Relaxed point defects in LiFeO2 (I-42d)

Each is one defect in a periodic cell, named by the atoms that it adds and removes. Nearby atoms may have rearranged, and its site needn't be the most stable one. Unless it was free, the lattice is the bulk crystal's, which may come from another functional.

One O vacancy (Fe24Li24O47), relaxed in r2SCAN+U:
95
Lattice="-6.6938 -6.6938 -4.4195 6.6938 -6.6938 -4.4195 17.8501 -17.8501 0" pbc="T T T"
O 13.687 -25.675 -7.754
O 2.409 -14.534 -7.805
O 15.744 -27.906 -7.722
O 11.287 -23.434 -7.733
O 9.226 -21.212 -7.725
O 6.819 -18.981 -7.731
O 4.77 -16.749 -7.74
Fe 14.746 -22.336 -6.659
Fe 14.706 -26.769 -6.632
Fe 19.182 -26.785 -6.614
Li 12.493 -24.554 -6.642
Li 16.958 -24.559 -6.643
Fe 10.258 -22.325 -6.621
Li 8.026 -20.095 -6.634
Li 12.496 -20.083 -6.633
Fe 5.794 -17.864 -6.629
Fe 10.261 -17.865 -6.62
Li 3.581 -15.638 -6.635
Li 8.024 -15.625 -6.619
Fe 5.793 -13.388 -6.619
Li 3.564 -11.173 -6.602
Li -1.04 -11.011 -6.465
Fe 1.555 -13.608 -6.433
O 13.649 -23.417 -5.588
O 15.85 -25.763 -5.539
O 20.295 -25.753 -5.503
O 18.065 -23.358 -5.529
O 11.331 -21.265 -5.529
O 15.839 -21.301 -5.528
O 9.138 -18.896 -5.528
O 13.614 -18.888 -5.515
O 6.907 -16.831 -5.528
O 11.377 -16.834 -5.522
O 4.683 -14.421 -5.517
O 9.147 -14.419 -5.525
O 6.914 -12.361 -5.52
O 2.487 -12.308 -5.458
O 0.208 -9.964 -5.505
O 4.694 -9.957 -5.509
Li 23.505 -24.709 -4.582
Fe 12.718 -22.119 -4.609
Li 14.721 -24.551 -4.439
Fe 16.948 -22.333 -4.425
Fe 21.404 -22.32 -4.417
Li 10.257 -20.095 -4.417
Li 14.741 -20.082 -4.407
Li 19.178 -20.094 -4.43
Fe 8.027 -17.862 -4.43
Fe 12.49 -17.863 -4.418
Fe 16.954 -17.853 -4.417
Li 5.797 -15.629 -4.418
Li 10.269 -15.627 -4.429
Li 14.712 -15.64 -4.4
Fe 3.583 -13.392 -4.387
Fe 8.029 -13.392 -4.42
Fe 12.484 -13.397 -4.421
Li 1.335 -11.168 -4.403
Li 5.803 -11.162 -4.408
Li 10.242 -11.162 -4.412
Fe 3.551 -8.953 -4.414
Fe -0.9 -8.915 -4.402
Fe 8.026 -8.938 -4.432
Li 1.328 -6.701 -4.417
O 17.982 -21.216 -3.326
O 11.467 -18.984 -3.315
O 15.929 -18.967 -3.306
O 9.08 -16.753 -3.346
O 13.513 -16.751 -3.304
O 7.006 -14.516 -3.325
O 11.451 -14.507 -3.31
O 4.617 -12.273 -3.293
O 9.056 -12.278 -3.313
O 2.533 -10.047 -3.292
O 7.006 -10.047 -3.312
O 0.133 -7.809 -3.302
O 4.59 -7.816 -3.326
O -1.927 -5.589 -3.312
O 2.53 -5.587 -3.316
O 13.569 -21.188 -3.238
Fe 16.951 -20.11 -2.225
Li 14.703 -17.864 -2.211
Fe 12.479 -15.628 -2.213
Li 10.255 -13.396 -2.206
Fe 8.028 -11.164 -2.206
Li 5.795 -8.937 -2.212
Fe 3.558 -6.703 -2.217
Li 1.329 -4.474 -2.214
O 18.06 -19.064 -1.121
O 15.841 -16.669 -1.079
O 13.602 -14.606 -1.108
O 11.369 -12.192 -1.104
O 9.143 -10.134 -1.104
O 6.86 -7.766 -1.092
O 4.684 -5.664 -1.127
O 2.446 -3.276 -1.122
